Relaxed structures: amorphous B44Zn39P17 oxide

A learned potential made each cell by melting and quenching, and DFT then relaxed it at 0 K.

A cell of the glass, with its volume free (B17O58P7Zn15), relaxed in r2SCAN+rVV10:
97
Lattice="10.5615 0 0 0 10.5615 0 0 0 10.5615" pbc="T T T"
B 0.757 7.217 0.174
O 5.481 7.899 0.422
O 0.426 1.004 0.604
O 3.021 3.746 0.583
O 5.24 0.357 0.846
B 3.946 0.911 0.77
Zn 10.311 9.749 0.984
O 5.263 4.653 1.241
O 0.466 7.119 1.474
O 7.818 7.054 1.51
Zn 6.045 6.379 1.602
P 3.817 4.497 1.696
O 3.172 5.926 1.723
Zn 1.563 2.087 1.846
O 7.419 0.059 1.925
B 6.092 0.358 1.898
O 3.315 1.294 1.893
O 0.65 3.728 2.269
Zn 9.318 6.76 2.414
O 8.783 4.207 2.828
Zn 1.724 6.421 2.849
O 10.486 9.462 2.863
O 3.629 3.839 3.058
B 7.467 0.762 3.231
O 5.87 0.908 3.174
O 8.108 2.018 3.184
B 7.764 3.309 3.232
P 10.265 4.241 3.3
Zn 4.421 2.149 3.374
O 1.001 1.113 3.562
O 10.509 5.73 3.593
O 5.889 6.256 3.579
O 2.352 9.573 3.559
O 6.582 3.825 3.658
O 4.455 8.205 3.731
P 0.876 10.191 3.789
O 6.758 8.493 4.065
B 6.44 5.129 4.328
B 5.719 7.546 4.262
O 7.943 0.006 4.361
O 2.24 7.26 4.478
P 3.135 8.475 4.458
O 10.305 3.484 4.641
B 7.522 9.3 4.816
O 7.681 5.543 4.975
O 0.469 9.916 5.263
O 4.277 2.152 5.383
B 0.529 2.687 5.467
O 1.911 3.019 5.482
O 5.449 4.826 5.464
O 5.521 7.202 5.725
O 3.371 9.134 5.795
Zn 9.279 0.263 5.944
B 4.894 5.976 5.944
O 8.021 9.042 6.063
B 7.889 4.951 6.173
O 10.508 1.877 6.334
P 3.109 2.47 6.309
Zn 6.032 2.843 6.266
O 7.779 3.639 6.471
O 3.734 5.987 6.636
Zn 1.923 9.959 6.647
Zn 7.065 7.696 6.976
O 2.718 1.299 7.181
O 3.595 3.648 7.212
O 8.136 5.919 7.204
B 3.126 4.994 7.294
O 8.29 1.096 7.4
O 5.885 1.342 7.582
O 10.491 5.755 7.749
Zn 9.329 2.725 7.837
B 7.109 0.901 8.003
O 2.114 5.193 8.136
O 1.402 7.626 8.052
B 1.119 6.26 8.411
O 1.241 9.97 8.407
P 9.12 5.658 8.464
O 6.414 7.691 8.759
B 1.189 8.698 8.864
Zn 4.91 0.187 8.967
O 8.855 4.272 8.965
O 4.257 8.959 8.999
Zn 1.861 1.205 9.103
O 7.048 0.177 9.215
O 0.252 2.252 9.168
O 4.268 6.453 9.309
O 8.98 6.812 9.392
P 5.032 7.747 9.519
O 1.063 6.157 9.919
B 8.229 0.18 9.987
O 3.497 1.004 10.042
O 8.833 1.406 10.141
Zn 2.913 5.37 10.095
B 10.208 1.6 10.195
O 0.858 8.516 10.221
Zn 7.706 7.937 10.4
O 8.78 9.578 10.371

A cell of the glass, with its volume free (B18O58P6Zn16), relaxed in r2SCAN+rVV10:
98
Lattice="10.3832 0 0 0 10.3832 0 0 0 10.3832" pbc="T T T"
O 1.125 7.09 0.043
O 4.535 2.591 0.087
O 5.881 0.062 0.155
O 6.236 8.131 0.167
Zn 6.645 1.73 0.302
O 2.446 1.699 0.572
B 1.124 1.363 0.67
O 5.06 5.237 0.692
O 8.744 0.896 0.92
O 9.211 3.333 1.002
B 0.336 6.776 1.164
B 9.338 2.011 1.666
O 9.911 7.702 1.741
P 5.985 8.346 1.677
O 0.439 1.781 1.844
O 0.528 5.563 1.778
O 4.477 8.755 1.769
Zn 8.854 9.377 1.771
P 4.975 5.753 2.073
Zn 4.441 2.341 2.164
O 6.44 2.265 2.251
O 6.082 6.894 2.273
O 6.984 9.159 2.407
O 3.692 6.389 2.483
O 2.212 9.537 2.643
O 3.072 3.641 2.711
Zn 9.809 4.275 2.792
O 4.375 0.496 2.98
O 8.769 2.195 2.992
Zn 2.084 5.577 2.95
P 3.694 9.523 2.962
O 5.521 4.728 3.115
B 7.362 1.866 3.152
Zn 0.941 0.556 3.42
O 9.71 9.733 3.506
B 2.179 3.183 3.602
Zn 0.223 8.073 3.619
O 1.124 4.03 3.998
O 2.299 1.913 4.107
O 7.148 1.085 4.234
O 4.038 8.768 4.235
B 5.645 4.6 4.485
O 9.174 5.25 4.486
O 1.426 6.87 4.46
Zn 5.458 0.334 4.822
O 6.918 4.25 4.911
Zn 8.824 0.562 4.98
O 4.428 1.898 5.327
O 4.619 4.844 5.321
O 0.337 0.747 5.372
B 3.017 1.727 5.405
P 7.953 5.318 5.435
Zn 0.686 5.332 5.467
O 7.282 6.668 5.459
Zn 2.625 8.094 5.466
O 2.72 0.295 5.774
O 6.166 9.607 6.256
P 1.29 0.077 6.363
O 2.468 2.626 6.425
O 1.079 8.978 6.485
O 8.663 1.827 6.674
B 4.459 4.805 6.703
O 8.392 4.886 6.83
Zn 6.721 7.783 6.976
O 3.441 5.678 7.135
O 3.716 8.147 7.059
Zn 4.71 2.197 7.224
O 0.623 5.486 7.389
O 8.78 9.971 7.422
B 6.116 10.209 7.49
O 5.15 4.062 7.58
O 1.244 0.899 7.668
B 8.75 0.946 7.682
B 1.932 2.217 7.693
Zn 9.3 3.299 7.724
O 6.053 1.096 7.857
P 3.991 6.954 7.91
O 0.948 3.24 8.133
O 8.5 7.765 8.112
O 5.454 6.688 8.162
B 1.195 4.596 8.288
Zn 9.262 6.109 8.259
B 8.812 9.04 8.466
O 6.26 9.215 8.493
O 3.105 2.15 8.633
O 8.924 1.408 8.97
O 3.164 7.055 9.239
O 9.219 4.562 9.363
O 1.879 5.058 9.374
Zn 5.467 4.17 9.515
B 2.029 6.388 9.699
O 9.037 9.497 9.746
B 6.12 9.373 9.834
B 9.43 0.515 10.005
B 3.342 2.127 9.988
O 7.224 3.441 10.017
O 0.469 0.633 10.154
B 8.516 3.802 10.253

A cell of the glass, with its volume free (B17O58P7Zn15), relaxed in r2SCAN+rVV10:
97
Lattice="10.3999 0 0 0 10.3999 0 0 0 10.3999" pbc="T T T"
B 1.414 2.279 0.096
O 4.406 2.808 0.106
O 9.293 3.742 0.341
O 4.367 0.416 0.449
P 9.337 5.24 0.501
O 5.524 7.475 0.543
O 8.022 5.937 0.583
B 5.558 3.36 0.675
O 6.67 2.595 0.765
Zn 2.573 0.257 1.24
P 8.439 0.136 1.303
O 1.853 2.636 1.34
O 5.438 4.577 1.349
O 9.58 9.437 1.518
O 7.051 9.854 1.455
O 2.103 5.001 1.719
O 1.577 9.029 1.68
O 10.014 5.623 1.918
B 5.334 7.433 1.883
B 2.469 3.66 1.966
B 0.38 9.413 2.191
O 8.621 1.223 2.346
B 6.16 5.086 2.407
O 4.625 8.471 2.479
Zn 7.219 2.515 2.668
P 0.948 5.439 2.692
O 5.861 6.441 2.727
Zn 5.457 10.297 2.692
O 3.372 3.379 2.935
O 3.166 0.76 3.055
Zn 2.789 8.247 3.059
O 5.317 1.9 3.194
O 7.018 4.364 3.184
O 1.284 6.784 3.313
O 0.457 9.837 3.521
P 3.848 2.02 3.617
O 0.766 4.288 3.624
O 8.503 9.657 4.314
O 6.108 10.175 4.497
Zn 6.157 6.894 4.841
P 9.943 9.858 4.773
B 7.441 0.031 5.009
O 7.764 1.448 5.019
Zn 7.909 4.615 4.955
O 2.857 8.197 4.978
O 3.501 2.226 5.066
O 8.013 6.537 5.128
B 9.028 1.893 5.229
O 9.336 3.198 5.243
O 5.028 5.425 5.273
Zn 1.124 7.257 5.317
O 10.066 0.896 5.374
Zn 0.758 3.929 5.487
O 0.054 8.804 5.707
O 5.127 8.41 5.763
B 5.764 9.731 5.866
B 3.746 8.369 5.985
O 1.61 5.599 6.05
O 7.162 9.786 6.304
B 4.631 4.823 6.372
O 4.951 0.265 6.674
Zn 3.049 1.446 6.756
O 5.271 3.622 6.857
O 1.503 2.91 7.029
O 7.551 4.572 6.967
Zn 8.098 6.54 7.034
O 3.659 5.246 7.247
B 2.349 5.568 7.242
O 3.304 8.549 7.266
O 1.905 0.099 7.558
B 2.178 9.187 7.741
P 6.522 3.771 7.785
O 10.017 6.874 7.837
B 5.204 0.431 8.017
O 10.188 4.485 7.996
O 7.024 2.383 8.14
Zn 7.632 9.172 8.083
P 0.5 3.137 8.176
B 10.381 8.16 8.219
O 9.858 2.052 8.277
O 7.035 7.4 8.304
O 1.743 5.787 8.431
O 9.519 9.189 8.359
O 1.313 8.413 8.489
O 4.321 1.336 8.632
B 0.338 5.775 8.56
Zn 0.177 0.307 8.827
O 6.085 10.141 8.767
O 6.161 4.521 9.064
O 1.346 3.214 9.492
Zn 6.541 6.283 9.727
Zn 8.096 2.445 9.769
B 4.408 1.527 10.019
O 10.361 5.899 9.964
O 8.653 0.601 10.274
O 1.261 0.952 10.323
Zn 5.662 9.299 10.394

A cell of the glass, with its volume free (B17O59P7Zn16), relaxed in r2SCAN+rVV10:
99
Lattice="10.525 0 0 0 10.525 0 0 0 10.525" pbc="T T T"
O 4.436 4.806 0.048
B 6.205 9.787 0.049
P 9.565 6.214 0.069
O 5.47 8.629 0.345
O 2.431 9.919 0.326
O 9.466 4.768 0.517
Zn 3.653 8.233 0.586
O 1.782 5.612 0.818
O 9.907 7.122 1.306
B 4.721 4.882 1.387
O 5.57 5.981 1.641
Zn 10.136 9.653 1.551
B 2.151 10.153 1.641
Zn 3.039 2.599 1.791
O 1.007 2.657 1.971
B 2.022 6.268 2.025
Zn 10.477 4.398 2.059
O 7.791 6.586 2.121
O 2.901 0.673 2.243
O 2.903 7.236 2.184
O 4.223 4.086 2.356
O 1.325 9.424 2.411
B 8.947 7.388 2.458
O 8.809 8.758 2.62
O 9.823 0.849 2.686
P 6.436 6.47 2.89
O 1.081 5.83 3.011
P 0.128 2.077 3.139
B 3.873 0.349 3.19
O 4.744 1.397 3.341
O 6.044 7.841 3.303
O 9.655 3.229 3.433
O 6.786 2.473 3.476
B 6.11 1.308 3.621
O 3.949 9.653 3.703
Zn 8.467 10.307 3.715
O 9.547 6.782 3.767
O 6.498 5.405 3.944
B 0.396 6.698 3.905
Zn 2.61 8.298 3.92
O 6.648 0.124 4.022
Zn 5.387 3.797 4.099
O 1.029 1.805 4.327
Zn 5.587 9.058 4.73
O 3.887 6.966 4.813
O 1.037 7.43 4.821
Zn 8.03 2.847 4.941
O 3.815 4.436 5.26
Zn 8.895 7.751 5.454
O 9.157 9.632 5.472
O 3.559 1.154 5.845
O 9.179 1.481 5.846
P 3.81 5.879 5.828
O 9.238 4.17 5.899
B 9.661 0.229 6.045
Zn 0.401 2.427 6.043
O 6.299 3.043 5.963
O 6.998 7.583 5.996
O 2.359 9.526 6.134
O 4.855 9.568 6.45
Zn 3.631 2.936 6.562
O 5.187 5.89 6.648
O 0.375 0.245 6.714
P 3.618 10.406 6.661
O 2.705 6.005 6.848
O 9.704 6.453 6.817
Zn 1.134 6.989 6.821
B 1.172 9.662 6.851
P 8.981 5.113 7.032
O 1.707 3.217 7.145
P 6.446 6.685 7.085
O 7.463 5.446 7.22
B 6.201 2.637 7.254
O 0.792 8.669 7.689
O 4.995 2.533 7.903
O 7.366 2.391 7.972
O 3.272 0.09 8.147
B 1.769 3.633 8.439
O 9.396 4.475 8.351
O 6.177 7.298 8.399
O 8.264 0.29 8.708
B 8.229 1.659 8.678
O 2.916 4.257 8.873
B 9.938 3.405 9.093
Zn 4.412 1.199 9.324
O 0.748 3.471 9.332
O 9.238 2.302 9.395
Zn 1.247 9.176 9.511
O 0.307 6.419 9.67
O 8.396 6.672 9.795
O 2.4 7.43 9.84
B 8.632 10.015 9.777
B 3.636 3.851 9.967
B 1.594 6.459 10.245
O 9.93 9.77 10.162
Zn 6.697 7.29 10.296
O 5.752 0.483 10.419
O 3.506 2.587 10.438
O 7.597 9.433 10.494

A cell of the glass, with its volume free (B19O62P7Zn16), relaxed in r2SCAN+rVV10:
104
Lattice="10.7333 0 0 0 10.7333 0 0 0 10.7333" pbc="T T T"
O 9.97 8.64 0.431
O 0.119 2.454 0.528
O 1.614 8.606 0.66
O 2.573 4.012 0.846
O 4.354 5.74 0.88
B 0.392 9.187 0.857
O 5.016 3.308 1.086
O 8.71 5.412 1.118
O 6.361 0.15 1.182
Zn 1.069 5.159 1.207
P 7.831 0.674 1.329
O 4.847 9.064 1.309
P 3.951 4.322 1.386
O 0.369 10.457 1.389
O 7.876 2.191 1.47
O 6.954 7.11 1.579
B 0.419 2.623 1.893
B 5.892 9.72 1.863
Zn 5.035 7.227 1.972
O 0.321 6.654 2.144
B 1.237 0.342 2.224
P 7.817 6.039 2.173
Zn 6.499 3.209 2.351
O 0.204 3.846 2.408
O 8.437 10.688 2.53
O 2.41 10.559 2.625
O 0.885 1.607 2.652
O 3.867 4.497 2.96
O 6.915 5.048 2.971
O 6.526 9.3 2.988
O 8.783 6.68 3.298
P 10.378 6.92 3.45
B 3.396 10.203 3.465
O 4.522 0.294 3.572
B 7.573 10.073 3.617
O 10.524 8.422 3.724
O 4.61 7.012 3.829
O 5.637 2.479 3.926
B 3.623 3.791 4.148
O 3.32 9.001 4.081
O 2.831 2.697 4.178
Zn 10.64 4.151 4.294
O 6.924 0.42 4.403
P 5.532 1.078 4.486
O 8.426 9.316 4.501
O 0.116 6.069 4.595
B 4.144 8.026 4.586
O 8.745 3.976 4.706
Zn 5.692 5.473 4.672
B 9.851 9.289 4.683
O 10.58 10.5 4.805
B 1.834 2.146 4.943
O 1.933 0.817 5.29
O 4.137 4.394 5.26
O 0.828 2.918 5.445
B 0.961 10.638 5.562
O 6.527 6.776 5.835
O 5.06 1.028 5.927
O 4.489 8.141 5.933
Zn 8.094 7.899 5.98
P 8.338 3.957 6.145
O 9.919 8.482 6.077
B 5.793 7.855 6.273
O 6.815 3.905 6.358
O 1.178 9.809 6.67
O 8.853 5.298 6.875
O 6.541 8.801 6.927
O 8.938 2.813 6.985
Zn 3.523 3.998 7.004
Zn 5.569 10.377 7.188
P 0.051 8.935 7.336
Zn 0.346 2.828 7.35
O 2.355 2.67 7.788
O 0.316 4.849 7.751
Zn 6.934 2.653 7.873
B 9.773 5.166 7.941
O 0.624 7.728 7.988
O 3.44 5.399 8.212
O 9.937 9.821 8.204
Zn 1.7 6.108 8.402
O 6.285 1.056 8.546
B 2.856 2.18 8.948
O 4.364 10.517 8.876
B 4.963 1.019 8.953
O 10.574 2.012 9.053
O 4.241 2.174 9.104
O 9.223 5.288 9.224
O 7.64 3.527 9.52
B 7.875 4.858 9.456
O 6.848 5.739 9.48
B 6.911 7.17 9.537
O 5.677 7.705 9.549
O 8.121 7.759 9.538
Zn 4.438 6.163 9.593
Zn 8.87 9.498 9.776
O 3.034 7.644 9.854
O 2.061 1.751 9.993
B 0.731 2.026 10.071
Zn 4.359 9.083 10.124
Zn 8.982 2.361 10.189
O 1.045 6.434 10.37
Zn 9.686 6.795 10.645
B 1.885 7.558 10.554
O 8.536 0.432 10.717

A cell of the glass, with its volume free (B17O58P7Zn15), relaxed in r2SCAN+rVV10:
97
Lattice="10.6109 0 0 0 10.6109 0 0 0 10.6109" pbc="T T T"
O 8.9 2.535 0.427
O 5.745 3.658 0.4
O 10.585 4.408 0.472
O 3.433 4.585 0.627
O 4.718 6.708 0.658
O 2.101 6.475 0.881
O 3.876 2.062 0.95
Zn 9.135 0.61 1.148
P 4.399 3.45 1.116
B 6.612 9.925 1.055
O 0.586 0.489 1.161
B 3.583 6.108 1.159
O 5.11 10.033 1.263
Zn 7.316 3.163 1.476
O 7.242 0.47 1.552
O 7.093 8.617 1.627
O 9.402 9.235 1.628
B 8.436 8.339 1.825
O 8.745 7.033 2.206
Zn 5.755 7.23 2.185
O 8.48 4.59 2.292
B 2.039 6.24 2.283
B 4.436 9.666 2.394
Zn 10.406 4.355 2.517
O 4.571 3.794 2.616
O 3.384 6.245 2.615
O 3.172 10.021 2.723
Zn 0.008 9.988 2.984
O 6.547 2.584 3.144
O 1.022 5.825 3.055
P 8.169 5.875 3.112
O 9.389 0.952 3.222
O 6.676 6.018 3.293
O 5.076 8.77 3.266
Zn 7.393 0.825 3.533
B 5.348 3.032 3.512
O 1.301 8.922 3.741
O 0.115 2.906 3.805
B 2.563 9.303 3.789
B 9.91 1.719 4.329
O 2.413 3.021 4.328
O 9.002 5.808 4.358
O 4.783 2.796 4.725
B 1.12 3.392 4.662
B 4.704 8.721 4.657
O 3.372 8.928 4.875
O 6.611 10.52 4.909
Zn 1.263 6.217 4.966
O 0.271 0.867 5.059
B 3.505 2.973 5.135
O 8.818 2.171 5.214
O 8.083 8.658 5.231
B 6.874 9.235 5.247
O 5.665 8.473 5.55
O 0.837 4.317 5.598
Zn 8.843 7.115 5.872
O 0.239 7.525 5.964
B 10.477 0.182 6.164
B 8.483 1.473 6.338
O 2.752 6.225 6.312
O 3.353 3.077 6.503
B 0.818 8.475 6.688
O 0.661 9.808 6.703
O 9.316 0.483 6.817
O 7.396 1.802 7.131
Zn 10.522 4.668 7.22
O 3.141 0.701 7.268
O 9.073 5.829 7.252
P 2.912 2.14 7.641
P 2.433 6.571 7.731
O 1.798 8.098 7.691
O 1.362 2.414 7.773
O 6.783 10.188 7.831
B 6.73 0.976 8.003
Zn 7.571 5.354 8.089
O 5.815 5.015 8.328
Zn 2.89 9.682 8.278
O 1.372 5.59 8.357
O 6.482 7.832 8.689
O 3.489 6.768 8.752
O 3.623 2.631 8.874
O 10.131 3.23 8.911
Zn 5.521 3.314 8.906
O 6.003 1.489 9.026
B 0.594 2.22 8.969
P 6.184 9.276 8.957
O 4.678 9.574 9.102
O 0.175 0.805 9.257
Zn 5.261 6.458 9.417
O 8.344 4.684 9.887
O 2.445 10.596 10.088
O 1.414 2.364 10.23
Zn 1.629 5.034 10.219
O 6.878 9.807 10.221
Zn 4.46 0.7 10.275
P 9.438 3.752 10.256
P 1.217 0.809 10.455
